Relaxed point defects in GaAlB2O6 (R-3)

Each is one defect in a periodic cell, named by the atoms that it adds and removes. Nearby atoms may have rearranged, and its site needn't be the most stable one. Unless it was free, the lattice is the bulk crystal's, which may come from another functional.

One interstitial Au atom (Al11AuB22Ga11O66, charge +3), loosely relaxed in r2SCAN:
111
Lattice="-2.2594 -1.3045 9.3128 -9.0376 2.6089 -4.6564 2.2594 -9.1313 -4.6564" pbc="T T T"
Ga -6.738 -6.524 -9.264
Al -6.808 -3.938 -6.979
O -2.959 -7.715 -5.893
B -6.773 -6.511 -5.819
O -5.396 -6.549 -5.818
B -2.274 -6.528 -5.829
O -7.45 -5.315 -5.839
O -5.312 -3.8 -5.822
O -7.673 -2.666 -5.847
Ga -6.84 -1.358 -4.664
Ga -4.533 -5.21 -4.64
O 0.662 -9.012 -3.453
B -4.505 -7.798 -3.482
O -8.127 -6.602 -3.488
O -3.774 -6.63 -3.476
O -1.604 -5.077 -3.462
O -8.199 -3.917 -3.459
B -6.825 -3.947 -3.459
O -4.307 -1.444 -3.482
O -8.393 -1.231 -3.463
B -9.028 -0.013 -3.462
O -6.027 0.096 -3.463
O -5.872 -7.785 -3.445
O -1.39 -7.786 -3.435
B -0.011 -7.806 -3.439
O 0.699 -6.632 -3.436
O -6.093 -5.109 -3.435
O -3.656 -3.852 -3.429
B -2.299 -3.903 -3.431
O -6.156 -2.761 -3.424
B -4.734 -0.117 -3.402
O -8.33 1.176 -3.438
Al -6.714 -6.488 -2.308
Al -2.257 -6.484 -2.332
Al -9.013 -2.635 -2.325
Al -6.828 1.336 -2.291
Al -4.655 -2.724 -2.225
O -7.426 -7.907 -1.187
O -2.915 -7.862 -1.164
O -5.222 -6.378 -1.207
O -0.741 -6.403 -1.181
O -7.62 -5.234 -1.166
B -4.5 -5.214 -1.162
O -3.133 -5.24 -1.176
B -0.009 -5.238 -1.184
O -0.648 -4.016 -1.179
O -7.494 -2.487 -1.167
B -6.791 -1.307 -1.169
O -5.409 -1.346 -1.153
O -7.434 -0.09 -1.186
O -9.741 1.439 -1.185
B -8.986 -5.179 -1.115
O -5.186 -4.026 -1.106
O -2.999 -2.485 -1.133
O -0.865 -1.367 -1.127
O -2.87 -0.093 -1.101
B -2.239 -1.335 -1.036
Ga -4.569 -7.767 -0.09
Ga 0.005 -7.83 0.003
Ga -6.815 -3.925 0.035
Ga -2.218 -3.944 0.015
Ga -8.998 0.006 -0.017
Ga -4.539 0.025 0.015
B -4.51 -2.619 1.035
O -6.099 -7.756 1.182
O -1.607 -7.771 1.236
O -3.642 -6.568 1.176
B -2.252 -6.56 1.192
O -8.144 -6.501 1.224
B -6.773 -6.542 1.193
O -6.049 -5.378 1.17
O -1.557 -5.378 1.21
O -8.398 -3.828 1.212
O -3.873 -3.837 1.201
B -9.051 -2.616 1.193
O -5.883 -2.562 1.18
O -1.366 -2.577 1.172
O -3.778 -1.456 1.183
O -8.33 -1.441 1.172
O -6.126 0.114 1.157
Al -6.869 -1.245 2.245
Al -4.53 -5.341 2.268
Al -2.146 -1.262 2.276
Al -2.135 -9.001 2.559
O -5.321 -1.045 3.301
O -5.487 -4.103 3.36
B -2.174 -3.971 3.427
B -6.878 -3.946 3.421
O -7.429 -2.695 3.43
O -2.737 -2.693 3.372
Ga -4.504 -2.636 3.408
B -4.513 0.088 3.413
O -3.149 -7.842 3.515
O -5.186 -6.629 3.471
O -0.648 -6.605 3.494
O -3 -5.064 3.46
O -0.825 -3.999 3.47
O -9.738 -1.172 3.492
O -3.161 -0.079 3.494
B -9.037 0.013 3.494
O -7.653 -0.034 3.49
O -0.664 -8.957 3.612
Ga -2.245 -6.495 4.692
Au -4.723 -2.258 5.81
O -1.39 -5.168 5.869
O -3.776 -4.027 5.922
O -1.537 -2.532 5.852
B -1.993 -1.262 5.929
O -5.9 -0.536 5.89
O -3.315 -1.03 6.122
Al -2.195 -3.928 7.06

One interstitial Au atom (Al11AuB22Ga11O66, charge +1), loosely relaxed in r2SCAN:
111
Lattice="-2.2594 -1.3045 9.3128 -9.0376 2.6089 -4.6564 2.2594 -9.1313 -4.6564" pbc="T T T"
Al -6.841 -3.886 -7.125
O -5.445 -6.677 -6.05
B -6.818 -6.522 -5.912
O -7.385 -5.279 -5.85
O -7.652 -2.641 -5.865
O -2.978 -7.633 -5.825
Ga -4.061 -6.101 -5.014
Ga -6.815 -1.299 -4.677
Au -4.869 -4.054 -4.48
O -8.355 1.157 -3.551
O 0.64 -9.03 -3.466
O -5.902 -7.756 -3.479
O -1.395 -7.772 -3.468
B -0.02 -7.826 -3.487
O 0.686 -6.643 -3.509
O -1.642 -5.132 -3.5
O -8.419 -1.202 -3.481
O -5.891 0.018 -3.499
O -8.287 -3.81 -3.446
O -3.868 -1.232 -3.429
B -4.554 -7.908 -3.333
O -3.779 -6.75 -3.319
B -6.947 -3.868 -3.262
B -2.194 -3.877 -3.334
O -6.178 -2.664 -3.311
O -6.328 -5.063 -3.171
O -3.502 -3.779 -2.991
Al -6.845 1.224 -2.506
Al -6.829 -6.524 -2.264
Al -2.236 -6.522 -2.258
Al -4.488 -2.52 -2.11
O -0.878 -9.161 -1.196
O -2.909 -7.93 -1.177
O -5.246 -6.39 -1.193
O -0.704 -6.382 -1.198
B 0.008 -5.202 -1.196
O -0.664 -3.997 -1.216
O -7.526 -2.45 -1.177
B -6.808 -1.283 -1.168
O -0.868 -1.316 -1.199
O -7.442 -0.066 -1.226
O -2.916 -0.066 -1.18
O -3.141 -5.293 -1.11
O -7.71 -5.245 -1.138
B -4.522 -5.215 -1.148
O -5.161 -3.984 -1.104
O -5.421 -1.29 -1.116
B -2.238 -1.263 -1.136
O -2.968 -2.41 -1.037
Ga -4.514 -7.818 -0.015
Ga 0.011 -7.827 -0.003
Ga -6.801 -3.914 -0.004
Ga -2.261 -3.918 0.016
Ga -9.052 0.025 -0.014
Ga -4.497 -0.002 0.058
O -6.144 -7.765 1.142
O -8.166 -6.492 1.117
B -6.782 -6.532 1.117
O -6.015 -5.39 1.086
O -8.442 -3.774 1.073
B -9.063 -2.562 1.139
O 0.715 -9.257 1.179
O -1.591 -7.745 1.152
O -3.615 -6.502 1.155
B -2.243 -6.533 1.163
O -1.56 -5.338 1.193
O -3.86 -3.796 1.187
O -5.921 -2.581 1.211
B -4.54 -2.602 1.217
O -1.413 -2.566 1.201
B -0.048 -2.613 1.156
O -8.331 -1.395 1.176
O -3.832 -1.419 1.24
O -6.146 0.045 1.216
Al -4.478 -5.189 2.234
Al -2.197 -9.162 2.283
Al -0.065 -5.179 2.348
Al -6.792 -1.297 2.335
Al -2.285 -1.302 2.332
O -7.493 -4.924 2.931
O -4.981 -6.666 3.235
B -4.33 -7.87 3.263
B -6.737 -3.809 3.25
O -0.716 -9.006 3.435
O -3.011 -7.921 3.411
O -2.988 -5.067 3.447
O -5.355 -3.907 3.358
B -9.036 0.006 3.447
O -7.659 -0.017 3.445
O -9.702 1.207 3.449
B -0.036 -7.807 3.471
O -0.699 -6.599 3.451
B -2.273 -3.891 3.469
O -0.895 -3.927 3.472
O -2.924 -2.684 3.473
O -7.424 -2.634 3.463
O -9.753 -1.169 3.451
O -5.25 -1.171 3.498
O -0.763 -1.159 3.452
B -4.514 -0.009 3.485
Ga -0.013 -10.415 4.624
Ga -2.273 -6.476 4.637
Ga -4.52 -2.618 4.653
O -1.401 -5.151 5.841
O -3.741 -4.018 5.841
O -1.59 -2.501 5.84
B -6.767 -1.322 5.844
O -3.634 -1.276 5.827
B -2.255 -1.3 5.825
O -6.069 -0.134 5.879
Al -2.24 -3.881 6.981

One interstitial Au atom (Al11AuB22Ga11O66, charge -1), loosely relaxed in r2SCAN:
111
Lattice="-2.2594 -1.3045 9.3128 -9.0376 2.6089 -4.6564 2.2594 -9.1313 -4.6564" pbc="T T T"
Al -6.815 -3.909 -7.107
O -5.266 -3.762 -6.24
O -7.662 -2.674 -5.955
O -2.995 -7.704 -5.858
O -5.432 -6.601 -5.927
B -6.816 -6.523 -5.9
B -2.245 -6.537 -5.925
O -7.451 -5.313 -5.914
Ga -4.485 -5.451 -4.775
Ga -6.83 -1.305 -4.741
Au -4.137 -3.363 -3.947
O -6.25 -2.755 -3.656
O -1.39 -7.784 -3.456
B -0.015 -7.838 -3.496
O -3.799 -6.716 -3.46
O 0.702 -6.67 -3.532
O -6.257 -5.154 -3.476
O -8.277 -3.893 -3.506
B -6.898 -3.946 -3.546
O -8.392 -1.209 -3.474
B -9.045 0 -3.455
O -5.888 -0.003 -3.482
O -8.309 1.169 -3.493
B -4.553 -7.864 -3.449
O -1.618 -5.123 -3.439
B -2.199 -3.824 -3.268
O -3.79 -1.185 -3.296
Al -6.828 -6.507 -2.365
Al -6.775 1.272 -2.387
Al -2.27 -6.528 -2.316
O -2.757 -3.521 -2.023
Al -4.236 -2.54 -1.726
O -7.491 -2.484 -1.257
O -2.932 -7.98 -1.222
O -5.318 -6.434 -1.243
O -0.73 -6.391 -1.221
B -4.54 -5.306 -1.156
O -7.686 -5.231 -1.227
B 0.013 -5.226 -1.235
O -0.562 -3.986 -1.154
B -6.801 -1.306 -1.214
O -0.879 -1.284 -1.192
O -7.443 -0.093 -1.224
O -2.896 0.095 -1.172
O -9.784 1.437 -1.206
O -3.202 -5.507 -1.054
O -5.136 -4.04 -1.117
O -5.417 -1.314 -1.122
B -2.22 -1.077 -0.973
O -3.03 -2.031 -0.498
Ga -2.244 -3.892 -0.076
Ga -9.008 -7.812 -0.032
Ga -4.523 -7.842 -0.032
Ga -0.038 -7.835 -0.041
Ga -6.796 -3.925 -0.032
Ga -9.056 0.002 -0.027
Ga -4.536 0.032 0.068
O -6.144 -7.767 1.136
O -1.635 -7.723 1.145
O -8.164 -6.499 1.097
B -6.781 -6.54 1.117
O -6.033 -5.392 1.063
O -8.423 -3.806 1.055
B -9.056 -2.597 1.117
O -5.935 -2.564 1.149
O -8.329 -1.425 1.149
O 0.696 -9.251 1.159
O -3.659 -6.514 1.186
B -2.285 -6.508 1.153
O -1.57 -5.333 1.154
O -3.863 -3.791 1.174
O -6.165 0.061 1.199
O -1.633 0.07 1.163
O -8.18 1.342 1.152
B -4.557 -2.6 1.295
O -1.366 -2.577 1.251
O -3.942 -1.376 1.47
Al -2.25 -9.079 2.292
Al -4.52 -5.222 2.251
Al -0.038 -5.215 2.29
Al -6.802 -1.321 2.319
Al -2.282 -1.32 2.339
O -5.398 -3.885 3.216
O -5.173 -6.66 3.313
B -6.811 -3.922 3.285
O -0.719 -8.979 3.423
O -3.136 -7.846 3.441
B -0.023 -7.795 3.43
O -0.698 -6.598 3.423
O -2.993 -5.094 3.396
B -2.268 -3.928 3.447
O -7.461 -2.687 3.406
O -9.772 -1.153 3.43
B -9.043 0.014 3.427
O -7.673 -0.043 3.436
O -9.703 1.219 3.419
O -0.887 -3.968 3.463
O -2.892 -2.704 3.462
B -4.54 -0.051 3.486
O -3.158 -0.06 3.491
O -5.297 -1.202 3.568
Ga -2.333 -6.488 4.641
Ga -4.461 -2.622 4.645
O -3.615 -4.008 5.685
O -1.385 -5.173 5.822
O -1.587 -2.486 5.842
B -2.271 -1.291 5.833
O -3.642 -1.25 5.844
B -6.773 -1.314 5.886
O -6.08 -0.123 5.856
Al -2.256 -3.882 6.954

One interstitial Au atom (Al11AuB22Ga11O66, charge -3), loosely relaxed in r2SCAN:
111
Lattice="-2.2594 -1.3045 9.3128 -9.0376 2.6089 -4.6564 2.2594 -9.1313 -4.6564" pbc="T T T"
Al -6.812 -3.971 -7.064
O -5.329 -3.873 -6
O -7.475 -5.336 -5.855
O -7.693 -2.746 -5.911
O -2.952 -7.671 -5.76
B -6.808 -6.526 -5.819
O -5.432 -6.543 -5.815
B -2.229 -6.505 -5.79
Ga -4.522 -5.11 -4.688
Ga -6.804 -1.337 -4.652
B -4.532 -7.769 -3.502
O 0.692 -6.7 -3.481
O -3.805 -6.601 -3.484
O -6.124 -5.208 -3.508
O -1.57 -5.18 -3.462
O -8.163 -3.901 -3.495
O 0.671 -9.052 -3.371
B -0.022 -7.867 -3.439
O -1.394 -7.828 -3.407
B -2.209 -3.951 -3.406
O -3.585 -3.889 -3.415
O -8.4 -1.216 -3.443
B -9.036 0.001 -3.436
O -8.345 1.186 -3.44
B -6.781 -4.001 -3.334
O -5.957 0.261 -3.231
B -4.614 0.2 -3.073
O -6.09 -2.928 -3.009
O -3.999 -0.881 -2.552
Al -6.75 -6.551 -2.346
Al -2.271 -6.533 -2.336
Al -9.03 -2.629 -2.342
Al -6.847 1.376 -2.241
Al -4.568 -2.573 -2.068
O -7.632 -5.258 -1.297
O -2.917 -7.875 -1.18
O -5.2 -6.444 -1.231
O -0.755 -6.437 -1.191
B -4.481 -5.271 -1.173
O -3.106 -5.279 -1.196
B -0.004 -5.283 -1.204
B -9.006 -5.204 -1.214
O -7.589 -2.461 -1.176
O -0.846 -1.375 -1.151
O -7.52 -0.049 -1.186
O -9.783 1.428 -1.165
O -5.111 -4.068 -1.092
O -0.627 -4.053 -1.139
O -2.947 -2.465 -1.089
B -6.891 -1.277 -1.114
B -2.219 -1.283 -1.093
O -5.546 -1.344 -0.964
O -2.75 -0.018 -0.912
Ga -4.527 -7.891 -0.004
Ga -0.006 -7.849 0.002
Ga -6.781 -3.927 -0.043
Ga -2.219 -3.929 0.01
Ga -9.095 -0.027 -0.018
Ga -4.51 -0.019 0.031
Ga -0.01 -0.027 0
O -8.471 -4.028 0.86
O -6.061 -5.441 0.978
O -5.825 -2.567 1.035
O -8.276 -1.369 0.994
O -8.184 -6.554 1.143
B -6.803 -6.557 1.106
O -6.13 0.171 1.133
O 0.748 -9.273 1.195
O -1.594 -7.757 1.194
O -6.133 -7.742 1.208
B -2.242 -6.55 1.179
O -3.618 -6.507 1.16
O -1.526 -5.377 1.18
O -3.789 -3.856 1.15
B -4.477 -2.651 1.169
O -1.37 -2.574 1.215
O -3.75 -1.471 1.194
O -8.164 1.349 1.19
B -8.777 -2.695 1.368
Al -6.775 -1.269 2.135
Al -4.524 -5.29 2.21
Al -2.27 -1.312 2.346
Al -2.234 -9.114 2.398
O -7.752 -2.802 2.507
O -5.528 -4.092 2.903
B -6.886 -3.929 3.132
O -5.271 -1.076 3.17
O -0.682 -6.636 3.362
B -2.271 -3.95 3.424
O -0.91 -3.994 3.427
O -2.879 -2.717 3.43
B -4.554 0.023 3.378
O -0.682 -8.987 3.495
O -3.112 -7.839 3.512
O -5.168 -6.617 3.451
O -3.007 -5.105 3.476
O -9.772 -1.151 3.466
O -7.656 -0.074 3.453
O -3.168 -0.068 3.504
B -9.025 -0.01 3.466
O -9.67 1.213 3.467
Ga -2.157 -6.467 4.71
Ga -4.385 -2.624 4.679
Au -6.733 -2.89 4.794
O -1.615 -2.524 5.859
B -2.246 -1.299 5.916
O -6.026 -0.038 5.927
O -1.238 -5.215 5.964
O -3.684 -4.148 5.979
O -3.602 -1.236 5.989
Al -2.188 -3.979 7.006

One interstitial Au atom (Al11AuB22Ga11O66, charge -2, atomic moments summing to 0.9 μB), loosely relaxed in r2SCAN:
111
Lattice="-2.2594 -1.3045 9.3128 -9.0376 2.6089 -4.6564 2.2594 -9.1313 -4.6564" pbc="T T T"
Al -6.841 -3.919 -7.113
O -5.328 -3.811 -6.239
O -2.998 -7.716 -5.862
O -5.443 -6.592 -5.91
B -6.824 -6.529 -5.889
B -2.257 -6.54 -5.929
O -7.473 -5.324 -5.908
O -7.665 -2.679 -5.931
Ga -4.533 -5.353 -4.765
Ga -6.783 -1.325 -4.709
Au -3.914 -3.225 -4.121
O -6.198 -2.74 -3.605
B -4.545 -7.844 -3.456
B -0.027 -7.849 -3.485
O -3.795 -6.699 -3.472
O 0.693 -6.679 -3.531
O -6.243 -5.144 -3.485
O -8.25 -3.881 -3.512
B -6.864 -3.924 -3.536
O -8.396 -1.203 -3.468
O -5.936 0.043 -3.478
O -8.336 1.176 -3.478
O -1.399 -7.793 -3.438
O -1.583 -5.144 -3.435
B -2.066 -3.823 -3.225
O -3.914 -1.089 -2.963
Al -6.818 -6.503 -2.376
Al -6.805 1.286 -2.371
Al -2.278 -6.53 -2.32
O -2.785 -3.534 -2.08
Al -4.281 -2.497 -1.808
O -5.304 -6.435 -1.271
O -7.522 -2.479 -1.254
O -2.927 -7.959 -1.212
O -0.733 -6.396 -1.212
B -4.54 -5.295 -1.195
O -7.68 -5.227 -1.248
B 0.011 -5.232 -1.208
O -5.14 -4.032 -1.181
B -6.833 -1.297 -1.183
O -0.876 -1.288 -1.166
O -7.479 -0.082 -1.208
O -9.791 1.428 -1.191
O -3.202 -5.494 -1.068
O -0.57 -3.995 -1.135
O -5.47 -1.314 -1.059
O -2.85 0.135 -1.078
B -2.225 -1.077 -0.966
O -3.051 -2.04 -0.548
Ga -6.779 -3.921 -0.055
Ga -2.276 -3.876 -0.106
Ga -4.525 -7.854 -0.036
Ga -9.026 -7.818 -0.027
Ga -0.032 -7.834 -0.029
Ga -9.064 -0.005 -0.012
Ga -4.541 0.016 0.075
O -6.056 -5.426 0.979
O -8.39 -3.827 1.047
O -6.167 -7.777 1.128
B -6.807 -6.555 1.084
O -8.19 -6.514 1.084
B -2.274 -6.513 1.145
O -3.853 -3.81 1.114
B -9.019 -2.617 1.121
O -5.93 -2.538 1.078
O 0.7 -9.25 1.163
O -1.625 -7.729 1.157
O -3.648 -6.525 1.159
O -1.571 -5.335 1.153
B -0.021 -2.609 1.204
O -8.316 -1.43 1.152
O -6.161 0.078 1.206
O -1.634 0.068 1.205
O -8.176 1.349 1.153
B -4.558 -2.621 1.265
O -1.38 -2.581 1.253
O -3.926 -1.403 1.461
Al -4.53 -5.261 2.185
Al -2.257 -9.085 2.311
Al -0.038 -5.212 2.281
Al -6.784 -1.33 2.317
Al -2.293 -1.33 2.354
O -5.47 -3.961 2.928
B -6.826 -3.969 3.217
O -5.183 -6.673 3.271
O -0.709 -8.974 3.425
O -3.143 -7.838 3.444
B -0.015 -7.794 3.424
O -0.692 -6.598 3.42
O -3.014 -5.102 3.391
O -7.472 -2.71 3.368
B -9.031 0.019 3.445
O -7.667 -0.037 3.432
O -9.698 1.22 3.426
O -0.903 -3.978 3.473
B -2.286 -3.937 3.453
O -2.904 -2.715 3.468
O -9.75 -1.155 3.464
O -5.309 -1.179 3.525
O -3.166 -0.065 3.505
B -4.55 -0.043 3.48
Ga -2.319 -6.488 4.633
Ga -4.469 -2.658 4.678
O -1.339 -5.205 5.846
O -3.458 -4.058 5.769
O -1.561 -2.476 5.868
O -3.637 -1.257 5.88
B -2.269 -1.293 5.855
O -6.089 -0.103 5.867
B -6.823 -1.27 6.01
Al -2.188 -3.891 7.005

One interstitial Au atom (Al11AuB22Ga11O66, atomic moments summing to 0.8 μB), loosely relaxed in r2SCAN:
111
Lattice="-2.2594 -1.3045 9.3128 -9.0376 2.6089 -4.6564 2.2594 -9.1313 -4.6564" pbc="T T T"
Ga -6.772 -6.514 -9.295
Al -6.81 -3.939 -6.971
O -2.996 -7.691 -5.846
B -6.795 -6.519 -5.819
O -5.417 -6.55 -5.814
B -2.283 -6.516 -5.834
O -7.456 -5.318 -5.834
O -5.302 -3.813 -5.839
O -7.637 -2.672 -5.818
Ga -4.519 -5.208 -4.64
Ga -6.761 -1.311 -4.615
B -4.529 -7.814 -3.489
O -3.807 -6.651 -3.457
O -8.114 -6.596 -3.493
O -1.649 -5.323 -3.509
B -6.798 -3.932 -3.46
O -3.61 -3.883 -3.473
B -9.015 0.001 -3.467
O -6.044 0.183 -3.496
O 0.672 -9.02 -3.446
O -1.386 -7.841 -3.411
B -0.011 -7.826 -3.437
O 0.697 -6.648 -3.424
O -6.092 -5.11 -3.443
B -2.244 -4.092 -3.383
O -8.172 -3.893 -3.449
O -6.094 -2.762 -3.445
O -8.357 -1.208 -3.435
O -8.34 1.2 -3.436
O -4.293 -1.179 -3.237
Al -2.257 -6.564 -2.306
Al -6.713 -6.497 -2.303
Al -9.014 -2.618 -2.322
Al -4.599 -2.639 -2.261
Al -6.838 1.343 -2.298
O -7.425 -7.906 -1.181
O -2.905 -7.879 -1.161
O -5.206 -6.402 -1.185
O -3.116 -5.25 -1.205
O -7.638 -5.24 -1.179
B -4.49 -5.228 -1.189
O -5.174 -4.031 -1.19
O -7.511 -2.483 -1.181
B -6.817 -1.292 -1.15
B -2.256 -1.298 -1.164
O -7.474 -0.081 -1.174
O -9.763 1.433 -1.197
O -0.714 -6.431 -1.147
B 0.025 -5.267 -1.121
B -9.015 -5.188 -1.127
O -0.597 -4.056 -1.068
O -3.016 -2.481 -1.114
O -0.852 -1.369 -1.099
O -5.456 -1.347 -1.099
O -2.897 -0.047 -1.091
Ga -0.007 -7.857 0.039
Ga -4.524 -7.847 0.014
Ga -6.78 -3.921 -0.009
Ga -2.23 -3.909 -0.002
Ga -9.057 0.013 0.004
Ga -4.531 0.006 0.002
O -6.066 -5.377 1.112
O -3.886 -3.846 1.125
O -5.893 -2.562 1.135
B -4.514 -2.618 1.06
O -6.144 0.112 1.131
O -6.136 -7.727 1.2
O -1.602 -7.688 1.231
O -8.171 -6.49 1.215
B -6.799 -6.528 1.17
O -3.627 -6.49 1.165
B -2.247 -6.492 1.195
O -1.543 -5.316 1.226
O -8.35 -3.847 1.212
B -9.01 -2.643 1.189
O -1.343 -2.573 1.153
O -3.781 -1.456 1.152
O -8.322 -1.448 1.171
O -8.156 1.338 1.206
Al -4.537 -5.304 2.228
Al -6.843 -1.258 2.233
Al -2.184 -1.279 2.241
Al -2.244 -9.034 2.432
O -5.509 -4.081 3.176
O -2.764 -2.738 3.185
O -5.304 -1.041 3.188
O -5.198 -6.615 3.438
B -6.859 -3.954 3.373
B -2.197 -3.968 3.381
O -7.654 -0.026 3.447
B -4.514 0.056 3.397
O -3.162 -7.838 3.493
O -0.647 -6.592 3.499
O -3.009 -5.074 3.467
O -0.839 -3.995 3.485
O -7.411 -2.698 3.458
O -9.728 -1.173 3.488
O -3.154 -0.093 3.492
B -9.026 0.015 3.483
O -0.712 -8.938 3.608
Ga -4.522 -2.624 3.705
Ga -2.264 -6.509 4.696
O -1.332 -5.215 5.879
Au -4.507 -2.601 5.931
O -1.593 -2.494 5.861
B -6.942 -1.218 5.935
O -6.081 -0.133 5.86
B -2.098 -1.206 5.951
O -3.598 -4.438 6.107
O -3.382 -0.9 6.128
Al -2.18 -3.976 7.08

One interstitial Au atom (Al11AuB22Ga11O66, charge +2, atomic moments summing to 0.9 μB), loosely relaxed in r2SCAN:
111
Lattice="-2.2594 -1.3045 9.3128 -9.0376 2.6089 -4.6564 2.2594 -9.1313 -4.6564" pbc="T T T"
Ga -6.747 -6.516 -9.283
Al -6.808 -3.938 -6.978
O -2.984 -7.708 -5.857
B -6.781 -6.514 -5.818
O -5.405 -6.549 -5.811
B -2.281 -6.529 -5.824
O -7.454 -5.317 -5.842
O -5.309 -3.808 -5.826
O -7.661 -2.667 -5.838
Ga -4.525 -5.211 -4.634
Ga -6.816 -1.342 -4.644
O 0.659 -9.02 -3.47
B -4.508 -7.806 -3.474
O -8.095 -6.593 -3.493
O -3.783 -6.637 -3.461
O -1.615 -5.164 -3.464
O -8.184 -3.912 -3.455
B -6.811 -3.947 -3.456
O -8.388 -1.225 -3.456
B -9.03 -0.009 -3.467
O -6.058 0.12 -3.469
O -5.874 -7.791 -3.442
O -1.388 -7.806 -3.437
B -0.011 -7.815 -3.448
O 0.699 -6.641 -3.435
O -6.081 -5.111 -3.428
B -2.269 -3.964 -3.411
O -3.632 -3.842 -3.446
O -6.132 -2.766 -3.436
O -4.315 -1.315 -3.404
O -8.345 1.185 -3.44
Al -6.695 -6.495 -2.291
Al -2.258 -6.515 -2.318
Al -9.009 -2.632 -2.326
Al -6.841 1.338 -2.29
Al -4.641 -2.692 -2.247
O -7.429 -7.912 -1.186
O -2.906 -7.874 -1.166
O -5.208 -6.409 -1.167
O -0.729 -6.415 -1.17
O -7.629 -5.243 -1.167
B -4.496 -5.235 -1.156
O -3.125 -5.246 -1.182
B 0.002 -5.248 -1.167
O -0.637 -4.031 -1.156
O -7.497 -2.49 -1.174
B -6.799 -1.305 -1.161
O -7.448 -0.09 -1.178
O -9.749 1.436 -1.193
B -9 -5.187 -1.127
O -5.177 -4.036 -1.135
O -3 -2.482 -1.139
O -5.424 -1.351 -1.132
O -0.868 -1.366 -1.133
B -2.244 -1.329 -1.066
O -2.886 -0.089 -1.148
Ga -4.533 -7.852 -0.003
Ga 0.01 -7.836 0.014
Ga -6.8 -3.93 0.019
Ga -2.225 -3.939 0.007
Ga -9.014 0.006 -0.008
Ga -4.544 0.017 0.009
B -4.512 -2.618 1.053
O -6.121 -7.745 1.203
O -1.6 -7.738 1.224
O -8.158 -6.496 1.217
B -6.786 -6.538 1.192
O -3.631 -6.53 1.18
B -2.248 -6.53 1.192
O -6.058 -5.376 1.165
O -1.544 -5.354 1.214
O -8.382 -3.837 1.211
O -3.875 -3.837 1.182
B -9.039 -2.629 1.19
O -5.886 -2.566 1.173
O -1.366 -2.578 1.163
O -3.778 -1.454 1.167
O -8.326 -1.449 1.171
O -6.129 0.109 1.159
Al -6.86 -1.255 2.246
Al -4.532 -5.33 2.257
Al -2.16 -1.269 2.262
Al -2.179 -9.003 2.488
O -5.489 -4.103 3.326
O -2.741 -2.708 3.329
O -5.311 -1.053 3.283
B -6.874 -3.953 3.414
B -2.175 -3.979 3.416
O -7.421 -2.701 3.443
B -4.506 0.076 3.408
O -3.156 -7.847 3.509
O -5.187 -6.626 3.468
O -0.648 -6.603 3.491
O -3 -5.071 3.462
O -0.826 -4.002 3.474
Ga -4.502 -2.643 3.521
O -9.743 -1.177 3.487
O -3.152 -0.087 3.486
B -9.037 0.007 3.486
O -7.66 -0.042 3.47
O -0.691 -8.954 3.591
Ga -2.252 -6.508 4.691
Au -4.661 -2.314 5.821
O -1.372 -5.189 5.867
O -1.551 -2.517 5.852
B -6.986 -1.298 5.905
B -2.001 -1.233 5.931
O -6.06 -0.259 5.859
O -3.7 -4.168 5.965
O -3.312 -0.977 6.097
Al -2.194 -3.949 7.055
